Relaxed structures from a DFT study of interstitial O in amorphous In-Ga-Zn oxide (In:Ga:Zn = 5:1:6)

They can include metastable forms and reference structures, such as a clean host or a free molecule. Learned potentials proposed many of the starting structures, and made any amorphous part.

A periodic cell (Ga6In30O91Zn36), relaxed in r2SCAN:
163
Lattice="12.7649 0 0 0 12.7649 0 0 0 12.7649" pbc="T T T"
O 3.413 0.893 0.083
Zn 3.186 6.666 0.141
O 2.97 4.415 0.255
Zn 7.221 8.348 0.302
O 7.322 10.43 0.38
Ga 1.843 12.714 0.377
O 8.56 6.913 0.494
Zn 10.292 7.806 0.475
O 9.324 12.588 0.509
O 5.605 2.943 0.619
Zn 5.875 4.881 0.589
Zn 3.654 2.711 0.735
O 5.106 6.663 0.665
Zn 9.052 2.429 0.848
O 0.018 4.839 0.938
O 9.623 4.359 0.983
O 11.052 2.061 1.182
Ga 11.349 3.869 1.54
O 10.117 9.525 1.572
O 4.04 9.943 1.638
O 5.429 0.015 1.809
O 2.148 6.672 1.77
O 0.549 9.277 1.827
Zn 1.898 4.594 1.884
In 0.141 7.062 1.868
O 11.782 12.316 1.998
Zn 6.266 1.98 2.116
In 6.019 10.577 2.099
O 2.063 12.208 2.137
O 6.79 8.54 2.239
O 8.115 1.604 2.281
In 8.875 5.838 2.345
O 10.867 6.685 2.278
O 6.797 5.436 2.405
Ga 5.756 7.028 2.359
Zn 8.767 12.532 2.458
O 3.052 2.508 2.66
In 11.79 10.461 2.82
In 3.631 0.491 2.949
In 2.378 10.171 2.867
Zn 8.69 9.218 2.975
In 11.604 1.242 3.204
O 11.695 3.415 3.313
O 7.835 11.004 3.289
Zn 2.849 6.73 3.608
O 6.311 2.803 3.899
O 8.916 4.203 3.894
O 2.084 4.91 3.869
O 4.789 6.873 3.854
O 8.76 7.436 3.933
O 9.719 0.646 4.137
O 0.255 7.264 4.084
Zn 8.415 2.223 4.179
Zn 6.929 4.643 4.198
O 5.156 10.422 4.156
O 0.718 10.592 4.198
O 3.94 11.269 4.173
In 10.893 7.428 4.283
O 2.707 8.596 4.334
O 10.754 9.557 4.341
O 0.315 1.075 4.654
In 2.794 3.059 4.74
Ga 10.564 3.988 4.666
O 3.79 1.111 4.956
Zn 0.905 8.806 5.067
Zn 0.608 5.34 5.162
O 11.352 5.529 5.16
Zn 7.248 11.036 5.201
In 4.607 8.464 5.257
Zn 0.573 12.097 5.41
In 5.751 1.843 5.639
O 10.621 2.684 5.93
O 7.113 5.671 5.862
O 6.609 8.957 5.912
O 6.203 12.56 5.941
Zn 9.835 12.645 5.896
O 1.205 3.477 6.02
In 8.142 7.549 6.005
Zn 12.514 2.132 6.147
In 4.164 12.051 6.214
O 7.661 2.556 6.31
O 4.426 3.4 6.304
O 8.867 10.915 6.323
O 10.209 7.855 6.392
O 11.626 11.925 6.407
Zn 5.243 5.231 6.461
O 4.092 6.754 6.468
In 10.87 9.911 6.461
O 2.039 11.965 6.74
O 0.343 9.151 6.912
O 4.156 9.942 6.903
Zn 11.169 6.223 7.022
O 0.351 5.793 7.202
Zn 7.858 4.408 7.307
O 9.661 5.203 7.597
Zn 10.488 3.345 7.771
In 2.184 9.987 7.755
O 9.503 0.178 7.968
O 4.151 0.556 8.006
In 6.005 9.377 7.96
In 8.028 1.575 8.129
In 1.078 3.95 8.109
Zn 0.41 7.506 8.063
O 12.216 2.588 8.152
O 6.063 4.58 8.222
Ga 2.253 0.186 8.403
O 8.077 8.938 8.367
Zn 11.445 12.351 8.36
In 4.288 2.808 8.482
In 3.678 6.603 8.474
O 2.965 4.64 8.641
O 10.711 10.436 8.587
In 8.6 11.026 8.558
O 2.191 8.053 8.696
O 2.092 1.983 8.835
O 9.008 3.139 8.998
O 5.419 7.696 8.976
O 6.411 11.151 8.984
O 6.268 1.793 9.122
O 11.553 7.154 9.193
O 0.35 12.652 9.242
O 2.653 11.308 9.294
Zn 5.465 -0.001 9.409
Zn 10.03 5.834 9.417
In 6.351 5.72 9.915
In 11.188 9.042 10.015
O 8.324 6.344 10.139
In 0.23 1.816 10.206
Zn 8.187 8.258 10.167
O 0.742 3.876 10.427
O 0.419 9.411 10.494
Zn 1.108 11.315 10.466
O 4.352 3.047 10.568
O 4.35 6.032 10.563
Zn 1.762 8.009 10.618
Zn 9.912 2.919 10.711
O 8.472 11.423 10.708
O 11.056 1.412 10.874
In 2.834 4.468 10.889
Zn 4.873 7.938 10.98
O 10.571 4.841 11.055
Zn 6.605 10.656 11.193
In 6.31 2.674 11.268
O 1.636 6.249 11.333
O 6.607 8.63 11.265
O 9.682 8.773 11.389
O 6.224 0.571 11.497
In 12.517 5.454 11.618
Zn 8.228 0.333 11.668
O 6.918 4.682 11.677
O 4.807 11.187 11.749
O 8.393 2.259 11.79
O 3.226 8.382 11.81
Zn 8.788 5.392 11.984
O 11.438 11.021 11.998
O 0.621 0.885 12.2
O 1.731 11.029 12.322
O 12.148 7.551 12.617
In 0.091 9.65 12.615
Zn 3.496 10.092 12.574
In 9.395 10.588 12.562
In 11.389 0.332 12.705
Ga 4.99 12.73 12.699

A periodic cell (Ga6In30O91Zn36), relaxed in HSE06:
163
Lattice="12.7649 0 0 0 12.7649 0 0 0 12.7649" pbc="T T T"
O 3.409 0.895 0.072
Zn 3.173 6.659 0.144
O 2.947 4.402 0.247
Zn 7.24 8.357 0.308
O 7.35 10.433 0.399
Ga 1.852 12.703 0.37
O 8.58 6.919 0.488
Zn 10.31 7.816 0.467
O 9.336 12.59 0.503
O 5.599 2.943 0.619
Zn 5.883 4.879 0.584
Zn 3.65 2.71 0.748
O 5.086 6.641 0.684
Zn 9.059 2.426 0.84
O 0.011 4.819 0.947
O 9.632 4.357 0.985
O 11.052 2.056 1.208
Ga 11.346 3.86 1.558
O 10.129 9.535 1.56
O 4.035 9.957 1.646
O 5.407 0.017 1.816
O 2.129 6.665 1.772
O 0.549 9.293 1.819
Zn 1.885 4.603 1.886
In 0.14 7.088 1.873
O 11.746 12.321 2.033
Zn 6.258 1.962 2.113
In 6.01 10.575 2.093
O 2.081 12.208 2.13
O 6.772 8.543 2.228
O 8.108 1.598 2.259
In 8.889 5.839 2.324
O 10.878 6.68 2.277
O 6.814 5.449 2.395
Ga 5.753 7.025 2.358
Zn 8.769 12.532 2.447
O 3.076 2.5 2.679
In 11.807 10.464 2.82
Zn 8.679 9.231 2.923
In 2.387 10.18 2.874
In 3.623 0.486 2.966
In 11.586 1.242 3.229
O 11.691 3.411 3.325
O 7.82 11.007 3.278
Zn 2.853 6.735 3.603
O 6.326 2.781 3.906
O 8.93 4.205 3.879
O 2.095 4.907 3.878
O 4.791 6.892 3.854
O 8.768 7.444 3.879
O 9.701 0.659 4.145
Zn 8.414 2.227 4.147
O 0.248 7.274 4.073
Zn 6.943 4.624 4.169
O 5.145 10.424 4.151
O 0.732 10.601 4.181
O 3.961 11.261 4.184
In 10.894 7.431 4.267
O 2.713 8.603 4.333
O 10.793 9.548 4.339
O 0.285 1.057 4.665
In 2.816 3.066 4.746
Ga 10.568 4.003 4.671
O 3.794 1.116 4.957
Zn 0.899 8.819 5.052
Zn 0.611 5.338 5.173
O 11.346 5.549 5.16
Zn 7.233 11.059 5.189
In 4.597 8.463 5.269
Zn 0.561 12.081 5.423
In 5.756 1.843 5.645
O 7.114 5.66 5.826
O 10.637 2.702 5.927
In 8.111 7.524 5.903
O 6.598 8.924 5.93
O 6.179 12.569 5.934
Zn 9.82 12.649 5.906
O 1.237 3.468 6.024
Zn 12.527 2.153 6.143
In 4.155 12.057 6.218
O 7.65 2.555 6.33
O 4.439 3.386 6.322
O 10.146 7.861 6.349
O 8.842 10.924 6.319
In 10.801 9.909 6.446
O 11.601 11.897 6.4
Zn 5.254 5.228 6.483
O 4.108 6.755 6.486
O 2.043 11.962 6.744
O 0.382 9.151 6.907
O 4.166 9.946 6.907
Zn 11.147 6.257 7.025
O 0.35 5.775 7.196
Zn 7.872 4.418 7.289
O 9.674 5.186 7.604
Zn 10.507 3.343 7.771
In 2.202 9.976 7.752
O 9.471 0.175 7.981
O 4.141 0.548 8.011
Zn 0.443 7.497 8.026
In 6.021 9.371 7.968
In 8.027 1.597 8.141
In 1.091 3.949 8.108
O 12.241 2.603 8.159
O 6.103 4.615 8.222
Zn 11.444 12.321 8.347
Ga 2.245 0.171 8.406
O 8.073 8.987 8.42
In 4.259 2.781 8.487
In 3.688 6.602 8.483
O 2.968 4.639 8.64
O 10.696 10.426 8.569
In 8.586 11.04 8.575
O 2.204 8.044 8.707
O 2.098 1.968 8.838
O 9.04 3.122 9.005
O 5.413 7.709 8.987
O 6.404 11.154 8.979
O 6.266 1.798 9.121
O 11.515 7.176 9.085
O 0.337 12.658 9.244
O 2.623 11.293 9.29
Zn 5.474 0.003 9.397
Zn 10.023 5.828 9.421
In 6.356 5.723 9.918
In 11.183 9.018 9.966
O 8.32 6.352 10.149
In 0.237 1.812 10.211
Zn 8.183 8.266 10.194
O 0.765 3.856 10.441
O 0.387 9.395 10.504
Zn 1.081 11.303 10.464
O 4.359 3.059 10.554
O 4.358 6.028 10.554
Zn 1.755 8.006 10.624
Zn 9.916 2.916 10.722
O 8.463 11.427 10.72
O 11.085 1.439 10.916
In 2.844 4.468 10.885
Zn 4.867 7.938 10.977
O 10.595 4.858 11.06
Zn 6.609 10.653 11.212
In 6.301 2.673 11.271
O 1.626 6.234 11.319
O 6.599 8.631 11.286
O 9.718 8.791 11.378
O 6.212 0.58 11.508
In 12.543 5.403 11.649
Zn 8.213 0.334 11.692
O 6.916 4.676 11.666
O 8.382 2.263 11.787
O 3.22 8.373 11.815
O 4.819 11.181 11.788
Zn 8.789 5.398 11.977
O 11.453 11.049 12.032
O 0.626 0.875 12.209
O 1.722 11.02 12.319
In 9.415 10.602 12.548
O 12.17 7.551 12.633
In 0.075 9.652 12.613
Zn 3.486 10.085 12.578
In 11.403 0.343 12.729
Ga 4.981 12.736 12.706

A periodic cell (Ga6In30O91Zn36, charge -1, net moment 1 μB), relaxed in r2SCAN:
163
Lattice="12.7649 0 0 0 12.7649 0 0 0 12.7649" pbc="T T T"
Zn 3.506 10.041 0.026
Zn 3.262 6.664 0.121
O 3.283 0.908 0.184
O 2.985 4.41 0.261
Zn 7.138 8.36 0.436
Zn 10.242 7.857 0.541
O 9.423 12.632 0.482
Ga 1.663 12.652 0.533
O 8.516 6.908 0.552
O 7.286 10.421 0.557
O 5.653 2.924 0.68
Zn 5.917 4.857 0.68
Zn 3.684 2.714 0.82
O 12.748 4.937 0.809
O 5.155 6.646 0.755
O 11.221 2.066 0.927
Zn 9.139 2.311 0.865
O 9.591 4.309 0.998
Ga 11.369 3.888 1.37
O 12.562 12.392 1.409
O 2.111 6.757 1.696
O 10.077 9.628 1.684
O 5.498 0.065 1.794
Zn 1.818 4.701 1.786
In 0.102 7.166 1.831
O 4.113 9.701 1.805
O 0.432 9.335 1.917
Zn 6.433 1.91 2.111
O 2.253 12.174 2.236
O 10.84 6.715 2.267
In 5.934 10.66 2.301
In 8.866 5.808 2.382
O 6.74 8.575 2.4
Zn 8.902 12.445 2.448
O 8.323 1.553 2.462
O 6.79 5.439 2.526
Ga 5.741 7.03 2.472
O 3.063 2.471 2.695
In 12.064 1.196 2.773
In 11.78 10.682 2.879
In 3.769 0.487 3.025
Zn 8.604 9.259 3.039
O 11.754 3.336 3.127
In 2.542 10.262 3.069
O 7.774 11.081 3.415
O 10.658 12.488 3.433
Zn 2.772 6.796 3.533
O 2.052 4.94 3.755
O 6.256 2.741 3.897
O 8.914 4.154 3.894
O 4.691 6.829 3.906
O 8.765 7.458 3.958
O 4.306 11.277 4.03
O 0.256 7.251 4.099
O 0.75 10.653 4.222
Zn 6.938 4.583 4.306
In 10.887 7.444 4.282
Zn 8.247 2.211 4.387
O 2.668 8.603 4.44
O 10.898 9.55 4.431
Ga 10.616 3.865 4.484
O 0.336 1.065 4.585
In 2.831 3.141 4.689
O 3.736 1.134 5.017
Zn 0.609 5.4 5.088
O 11.338 5.425 5.054
Zn 0.804 8.855 5.072
Zn 7.653 11.683 5.306
Zn 10.459 0.294 5.358
In 4.482 8.284 5.429
O 8.61 0.62 5.49
Zn 0.583 12.117 5.456
In 5.632 1.866 5.705
O 10.649 2.51 5.739
O 7.113 5.663 5.944
O 1.229 3.586 5.954
In 8.115 7.542 6.018
O 6.449 8.766 5.966
In 4.134 11.943 6.044
Zn 12.624 2.197 6.053
O 6.144 12.606 6.167
O 7.438 2.829 6.333
O 4.363 3.466 6.313
O 10.2 7.792 6.415
O 11.598 11.956 6.42
Zn 5.265 5.226 6.547
In 10.867 9.905 6.53
O 8.742 10.618 6.525
O 3.964 6.623 6.571
O 2.056 11.91 6.704
Zn 11.148 6.119 6.899
O 4.092 9.898 6.925
O 0.293 9.159 6.956
O 0.3 5.862 7.186
Zn 7.832 4.398 7.526
Zn 10.467 3.286 7.645
In 8.05 1.386 7.732
O 9.714 5.16 7.661
O 4.1 0.605 7.868
In 5.984 9.375 7.943
In 2.124 10.011 7.851
O 12.234 2.659 7.989
In 1.092 4.035 8.06
Zn 0.313 7.533 8.154
Ga 2.25 0.209 8.319
O 5.999 4.61 8.338
O 9.423 0.044 8.403
O 8.042 8.866 8.416
Zn 11.332 12.359 8.397
In 4.305 2.81 8.498
In 3.623 6.619 8.588
O 10.714 10.343 8.648
O 2.089 2.026 8.745
O 2.96 4.649 8.697
O 2.134 8.068 8.745
O 8.948 2.985 8.786
In 8.597 10.936 8.758
O 6.33 1.727 8.996
O 5.366 7.734 9.03
O 0.34 12.67 9.042
Zn 5.519 12.735 9.023
O 6.38 11.072 9.065
O 2.664 11.395 9.312
Zn 10.056 5.91 9.428
O 11.667 7.128 9.532
In 0.256 1.839 10.023
In 6.293 5.744 10.027
O 8.295 6.327 10.127
In 11.254 9.127 10.229
O 0.702 3.917 10.348
Zn 8.163 8.234 10.254
Zn 9.82 2.882 10.538
O 0.501 9.559 10.543
O 4.365 3.055 10.58
Zn 1.198 11.557 10.585
O 11.081 1.455 10.687
O 4.314 6.067 10.673
Zn 1.75 8.099 10.696
In 2.79 4.456 10.909
O 8.372 11.344 10.86
O 10.507 4.806 11.034
Zn 4.857 8.046 10.967
In 6.319 2.644 11.259
O 1.623 6.283 11.297
Zn 6.521 10.683 11.338
In 12.447 5.612 11.445
O 6.606 8.64 11.357
O 9.624 8.751 11.457
O 6.217 0.595 11.607
Zn 8.188 0.328 11.667
O 6.924 4.658 11.727
O 0.74 0.553 11.757
O 8.432 2.247 11.792
O 3.249 8.4 11.863
O 11.334 10.922 11.892
O 4.769 11.165 11.936
Zn 8.792 5.368 12.018
In 11.431 0.299 12.407
O 1.811 10.978 12.461
O 12.097 7.67 12.601
In 9.323 10.572 12.648
Ga 4.882 0.031 12.714
In 0.119 9.765 12.697

A periodic cell (Ga6In30O91Zn36, charge -1, net moment 1 μB), relaxed in HSE06:
163
Lattice="12.7649 0 0 0 12.7649 0 0 0 12.7649" pbc="T T T"
Zn 3.479 10.03 0.05
Zn 3.243 6.649 0.136
O 3.255 0.92 0.171
O 2.96 4.408 0.257
Zn 7.164 8.354 0.427
O 8.54 6.908 0.548
Zn 10.26 7.865 0.534
Ga 1.659 12.64 0.532
O 9.44 12.636 0.468
O 7.327 10.425 0.557
O 5.63 2.927 0.679
Zn 5.915 4.856 0.68
Zn 9.145 2.322 0.846
Zn 3.664 2.717 0.832
O 12.751 4.907 0.828
O 5.127 6.626 0.777
O 11.217 2.063 0.941
O 9.605 4.314 0.996
Ga 11.367 3.875 1.389
O 12.604 12.444 1.409
O 2.093 6.752 1.714
O 10.071 9.634 1.685
O 5.47 0.077 1.801
Zn 1.823 4.704 1.811
In 0.097 7.173 1.831
O 4.123 9.729 1.835
O 0.354 9.322 1.897
Zn 6.419 1.91 2.103
In 5.948 10.676 2.224
O 2.302 12.166 2.222
O 10.85 6.706 2.272
O 8.307 1.556 2.42
In 8.879 5.809 2.362
O 6.728 8.577 2.372
Zn 8.909 12.457 2.422
O 6.808 5.458 2.519
Ga 5.74 7.032 2.469
O 3.066 2.481 2.719
In 12.06 1.191 2.778
In 11.786 10.667 2.885
Zn 8.568 9.259 2.974
In 3.763 0.506 3.053
O 11.752 3.323 3.137
In 2.614 10.309 3.139
O 7.746 11.091 3.37
O 10.67 12.454 3.397
Zn 2.781 6.821 3.542
O 2.08 4.952 3.783
O 6.261 2.741 3.893
O 8.932 4.161 3.875
O 4.704 6.872 3.913
O 8.778 7.47 3.92
O 0.265 7.245 4.091
O 4.304 11.328 4.081
O 0.778 10.663 4.189
Zn 8.261 2.214 4.348
Zn 6.955 4.572 4.28
In 10.895 7.442 4.268
Ga 10.623 3.878 4.489
O 2.696 8.625 4.469
O 10.996 9.522 4.47
O 0.28 1.037 4.6
In 2.849 3.162 4.707
O 3.746 1.168 5.031
Zn 0.802 8.866 5.035
Zn 0.615 5.408 5.103
O 11.332 5.444 5.054
Zn 7.582 11.772 5.204
Zn 10.457 0.258 5.33
O 8.629 0.64 5.426
In 4.508 8.287 5.46
Zn 0.584 12.095 5.459
In 5.641 1.899 5.7
O 10.668 2.539 5.744
O 7.108 5.645 5.914
In 8.102 7.48 5.938
Zn 12.626 2.215 6.049
O 1.245 3.58 5.959
O 6.488 8.753 6.005
In 4.143 11.976 6.08
O 6.142 12.656 6.186
O 7.425 2.834 6.345
O 4.365 3.464 6.343
O 10.153 7.797 6.391
O 11.585 11.917 6.402
O 8.757 10.697 6.47
Zn 5.281 5.219 6.584
O 4.001 6.636 6.598
In 10.93 9.862 6.552
O 2.063 11.895 6.705
Zn 11.129 6.131 6.903
O 0.327 9.156 6.943
O 4.131 9.905 6.938
O 0.292 5.846 7.184
Zn 7.841 4.379 7.545
Zn 10.475 3.285 7.635
In 8.028 1.384 7.708
O 9.716 5.154 7.679
In 2.162 9.994 7.837
O 4.078 0.576 7.893
O 12.248 2.676 8.004
In 6.013 9.359 7.983
In 1.095 4.03 8.062
Zn 0.343 7.522 8.135
Ga 2.225 0.188 8.325
O 9.383 12.762 8.309
O 6.032 4.641 8.358
Zn 11.32 12.345 8.367
In 4.272 2.777 8.502
O 8.049 8.939 8.483
In 3.63 6.612 8.602
O 10.708 10.341 8.633
O 2.09 2.012 8.738
O 2.951 4.651 8.698
O 2.15 8.064 8.749
O 8.966 2.94 8.77
In 8.587 10.939 8.822
O 6.316 1.731 8.981
O 0.322 12.682 9.02
Zn 5.517 12.741 9.041
O 5.356 7.735 9.052
O 6.363 11.075 9.085
O 2.62 11.371 9.31
Zn 10.052 5.922 9.441
O 11.625 7.173 9.431
In 0.256 1.829 10.017
In 6.297 5.752 10.042
O 8.294 6.322 10.162
In 11.244 9.108 10.197
Zn 8.151 8.233 10.282
O 0.722 3.883 10.37
Zn 9.813 2.861 10.529
O 4.36 3.059 10.564
O 0.471 9.537 10.558
Zn 1.166 11.546 10.589
O 11.092 1.456 10.702
O 4.313 6.057 10.671
Zn 1.738 8.086 10.7
In 2.793 4.45 10.907
O 8.364 11.365 10.883
O 10.533 4.808 11.031
Zn 4.838 8.032 10.988
In 6.298 2.651 11.263
O 1.601 6.261 11.27
O 6.582 8.635 11.38
Zn 6.514 10.671 11.357
In 12.468 5.538 11.494
O 9.645 8.777 11.457
O 6.185 0.612 11.617
Zn 8.156 0.336 11.709
O 0.742 0.528 11.731
O 6.91 4.65 11.726
O 8.411 2.257 11.782
O 3.226 8.386 11.884
O 11.346 10.946 11.909
Zn 8.792 5.367 12.008
O 4.782 11.156 12.014
In 11.449 0.309 12.413
O 1.786 10.959 12.474
O 12.105 7.634 12.597
In 9.348 10.587 12.639
Ga 4.853 0.048 12.724
In 0.096 9.75 12.687

A periodic cell (Ga6In30O91Zn36, charge -2), relaxed in r2SCAN:
163
Lattice="12.7649 0 0 0 12.7649 0 0 0 12.7649" pbc="T T T"
Zn 3.49 10.043 0.036
O 3.291 0.905 0.114
Zn 3.259 6.633 0.121
O 2.956 4.373 0.262
Zn 7.126 8.339 0.439
O 9.408 12.629 0.44
O 7.292 10.405 0.536
Ga 1.677 12.657 0.512
O 8.514 6.904 0.572
Zn 10.234 7.862 0.555
O 5.657 2.896 0.658
Zn 5.924 4.831 0.711
Zn 9.128 2.282 0.821
Zn 3.687 2.688 0.81
O 12.728 4.924 0.815
O 5.138 6.603 0.788
O 11.209 2.059 0.92
O 9.56 4.298 1.002
Ga 11.339 3.882 1.366
O 12.571 12.397 1.414
O 2.094 6.737 1.686
O 10.073 9.638 1.689
O 5.504 0.068 1.752
Zn 1.806 4.69 1.789
In 0.088 7.156 1.846
O 4.121 9.72 1.812
O 0.434 9.326 1.914
Zn 6.43 1.922 2.116
O 2.302 12.192 2.198
O 10.822 6.7 2.29
In 5.949 10.669 2.277
O 8.321 1.548 2.421
In 8.856 5.821 2.406
O 6.717 8.565 2.389
Zn 8.903 12.442 2.425
Ga 5.725 7.016 2.499
O 6.793 5.445 2.582
O 3.123 2.465 2.701
In 12.06 1.198 2.778
In 11.807 10.701 2.858
Zn 8.572 9.256 3.016
In 3.8 0.487 3.051
O 11.74 3.333 3.118
In 2.576 10.297 3.092
O 7.778 11.088 3.381
O 10.658 12.479 3.429
Zn 2.723 6.812 3.534
O 2.055 4.921 3.749
O 6.29 2.783 3.885
O 8.936 4.175 3.905
O 4.643 6.837 3.908
O 8.773 7.549 4.019
O 0.278 7.215 4.086
O 4.316 11.314 4.054
O 0.797 10.732 4.193
Zn 8.266 2.224 4.334
In 10.882 7.418 4.313
Zn 7.004 4.644 4.415
O 2.628 8.623 4.439
Ga 10.633 3.864 4.498
O 11.154 9.494 4.452
O 0.383 1.097 4.556
In 2.866 3.154 4.698
O 3.769 1.157 5.044
Zn 0.717 8.908 5.007
Zn 0.629 5.398 5.105
O 11.36 5.415 5.078
Zn 7.719 11.652 5.323
Zn 10.429 0.278 5.373
O 8.605 0.67 5.45
In 4.431 8.286 5.435
Zn 0.608 12.16 5.461
In 5.678 1.9 5.685
O 10.687 2.515 5.746
Zn 12.647 2.195 6.045
O 1.256 3.585 5.965
O 7.163 5.806 6.003
O 6.349 8.844 5.971
In 8.159 7.857 6.146
In 4.179 11.973 6.095
O 6.188 12.639 6.166
O 7.438 2.92 6.331
O 4.401 3.498 6.315
O 10.282 7.801 6.446
O 8.773 10.393 6.386
O 11.621 11.996 6.419
In 10.882 9.937 6.508
Zn 5.321 5.281 6.561
O 3.948 6.616 6.581
O 2.073 11.956 6.714
Zn 11.16 6.112 6.924
O 0.304 9.174 6.945
O 4.034 9.917 6.933
O 0.321 5.857 7.203
Zn 7.852 4.473 7.524
Zn 10.479 3.27 7.647
In 8.044 1.399 7.664
O 9.755 5.14 7.705
In 2.089 10.024 7.839
O 4.136 0.579 7.95
O 12.248 2.643 7.992
In 5.894 9.376 7.968
In 1.096 4.022 8.068
Zn 0.3 7.547 8.139
Ga 2.275 0.205 8.345
O 9.363 12.757 8.336
O 6.007 4.65 8.363
O 7.952 8.77 8.411
Zn 11.287 12.364 8.412
In 4.342 2.814 8.484
In 3.589 6.603 8.595
O 10.696 10.336 8.639
In 8.559 10.853 8.599
O 2.962 4.631 8.709
O 2.087 2.014 8.756
O 8.964 2.949 8.774
O 2.117 8.069 8.753
O 6.354 1.78 8.976
O 6.368 11.073 9.045
O 5.286 7.747 9.062
O 0.308 12.649 9.054
Zn 5.558 0.019 9.195
O 2.634 11.376 9.327
Zn 10.059 5.905 9.458
O 11.666 7.127 9.539
In 0.243 1.822 10.014
In 6.282 5.76 10.067
O 8.3 6.292 10.174
In 11.23 9.127 10.22
Zn 8.149 8.21 10.255
O 0.696 3.897 10.356
Zn 9.815 2.867 10.52
O 0.48 9.54 10.548
O 4.366 3.045 10.572
Zn 1.154 11.542 10.578
O 11.063 1.425 10.675
O 4.297 6.052 10.712
Zn 1.734 8.082 10.696
O 8.379 11.292 10.794
In 2.785 4.428 10.912
Zn 4.811 8.047 10.987
O 10.513 4.778 11.053
In 6.324 2.644 11.231
O 1.615 6.264 11.291
Zn 6.536 10.633 11.309
O 6.58 8.588 11.368
Zn 8.194 0.289 11.546
O 6.165 0.557 11.46
In 12.445 5.593 11.456
O 9.617 8.73 11.461
O 0.726 0.562 11.764
O 8.41 2.2 11.755
O 6.917 4.644 11.752
O 3.209 8.391 11.896
O 11.337 10.911 11.899
O 4.788 11.127 11.94
Zn 8.788 5.358 12.036
In 11.426 0.288 12.408
O 1.799 10.977 12.449
O 12.086 7.652 12.619
In 9.315 10.567 12.625
Ga 4.888 0.017 12.674
In 0.12 9.74 12.695

A periodic cell (Ga6In30O91Zn36, charge -2), relaxed in HSE06:
163
Lattice="12.7649 0 0 0 12.7649 0 0 0 12.7649" pbc="T T T"
Zn 3.489 10.043 0.029
O 3.279 0.91 0.14
Zn 3.244 6.636 0.132
O 2.941 4.378 0.257
Zn 7.147 8.358 0.434
O 9.427 12.627 0.432
Zn 10.245 7.876 0.545
O 7.315 10.422 0.543
Ga 1.671 12.643 0.513
O 8.527 6.914 0.572
O 5.637 2.926 0.701
Zn 5.926 4.852 0.727
Zn 9.134 2.292 0.822
Zn 3.671 2.7 0.831
O 12.728 4.898 0.834
O 5.12 6.608 0.807
O 11.206 2.055 0.938
O 9.573 4.308 1.013
Ga 11.337 3.871 1.389
O 12.582 12.422 1.412
O 2.07 6.733 1.692
O 10.063 9.649 1.672
O 5.475 0.076 1.797
Zn 1.804 4.691 1.807
In 0.077 7.173 1.847
O 4.126 9.76 1.817
O 0.375 9.322 1.889
Zn 6.417 1.915 2.132
In 5.957 10.682 2.25
O 2.301 12.188 2.199
O 10.826 6.704 2.295
O 8.31 1.548 2.409
In 8.867 5.831 2.397
O 6.713 8.578 2.376
Zn 8.896 12.442 2.411
Ga 5.73 7.032 2.501
O 6.81 5.472 2.584
O 3.091 2.482 2.719
In 12.048 1.187 2.78
In 11.796 10.689 2.852
Zn 8.563 9.267 2.999
In 3.767 0.505 3.052
O 11.733 3.316 3.131
In 2.603 10.318 3.116
O 7.754 11.095 3.378
O 10.655 12.459 3.407
Zn 2.727 6.825 3.527
O 2.072 4.934 3.775
O 6.293 2.779 3.908
O 8.945 4.176 3.895
O 4.645 6.86 3.904
O 8.778 7.548 4.001
O 0.271 7.222 4.079
O 4.285 11.337 4.067
O 0.793 10.72 4.159
Zn 8.264 2.219 4.329
In 10.884 7.421 4.304
Zn 7.019 4.637 4.397
O 2.641 8.634 4.441
Ga 10.632 3.872 4.504
O 11.148 9.491 4.451
O 0.319 1.066 4.569
In 2.89 3.174 4.713
O 3.782 1.181 5.024
Zn 0.717 8.912 4.995
Zn 0.633 5.402 5.115
O 11.359 5.424 5.073
Zn 7.702 11.661 5.328
Zn 10.422 0.257 5.351
O 8.602 0.666 5.44
In 4.426 8.27 5.45
Zn 0.582 12.125 5.451
In 5.684 1.894 5.701
O 10.687 2.533 5.755
Zn 12.646 2.211 6.039
O 1.278 3.57 5.97
O 7.171 5.785 5.996
O 6.354 8.787 5.978
In 8.148 7.794 6.105
In 4.145 11.98 6.068
O 6.157 12.635 6.191
O 7.444 2.898 6.345
O 4.413 3.484 6.336
O 10.254 7.796 6.418
O 8.761 10.419 6.398
O 11.598 11.963 6.405
In 10.843 9.926 6.496
Zn 5.335 5.266 6.595
O 3.971 6.611 6.603
O 2.057 11.939 6.698
Zn 11.157 6.12 6.921
O 0.331 9.176 6.933
O 4.054 9.914 6.926
O 0.326 5.843 7.198
Zn 7.871 4.457 7.527
In 8.068 1.41 7.681
Zn 10.499 3.282 7.65
O 9.767 5.144 7.721
In 2.112 10.01 7.821
O 4.078 0.595 7.875
O 12.269 2.664 8.002
In 5.922 9.334 7.958
In 1.113 4.017 8.068
Zn 0.323 7.547 8.115
Ga 2.234 0.196 8.327
O 9.358 12.751 8.334
O 6.038 4.639 8.377
O 7.968 8.773 8.421
Zn 11.289 12.339 8.387
In 4.335 2.791 8.498
In 3.595 6.6 8.607
O 10.693 10.33 8.622
In 8.561 10.85 8.598
O 2.967 4.63 8.714
O 2.095 2.005 8.772
O 8.985 2.945 8.775
O 2.133 8.065 8.754
O 6.333 1.719 8.94
Zn 5.569 12.722 8.917
O 6.372 11.04 9.009
O 0.304 12.667 9.038
O 5.292 7.735 9.066
O 2.61 11.371 9.3
Zn 10.061 5.927 9.473
O 11.639 7.169 9.457
In 0.258 1.822 10.019
In 6.285 5.729 10.075
O 8.289 6.291 10.192
In 11.23 9.118 10.187
Zn 8.136 8.211 10.265
O 0.723 3.88 10.376
Zn 9.826 2.87 10.527
O 4.393 3.062 10.567
O 0.463 9.529 10.558
Zn 1.153 11.539 10.576
O 11.095 1.455 10.706
O 4.308 6.044 10.703
Zn 1.733 8.078 10.696
O 8.365 11.306 10.789
In 2.797 4.429 10.913
Zn 4.822 8.031 10.991
O 10.539 4.804 11.06
In 6.31 2.642 11.302
O 1.608 6.253 11.278
Zn 6.531 10.661 11.32
O 6.575 8.615 11.377
O 9.633 8.75 11.446
In 12.472 5.541 11.502
Zn 8.191 0.3 11.589
O 6.221 0.606 11.627
O 0.735 0.54 11.75
O 8.422 2.231 11.757
O 6.912 4.642 11.766
O 3.214 8.385 11.894
O 11.342 10.931 11.9
Zn 8.792 5.363 12.039
O 4.791 11.152 11.966
In 11.441 0.296 12.413
O 1.785 10.961 12.457
O 12.092 7.628 12.616
In 9.326 10.579 12.598
Ga 4.878 0.031 12.711
In 0.097 9.739 12.681
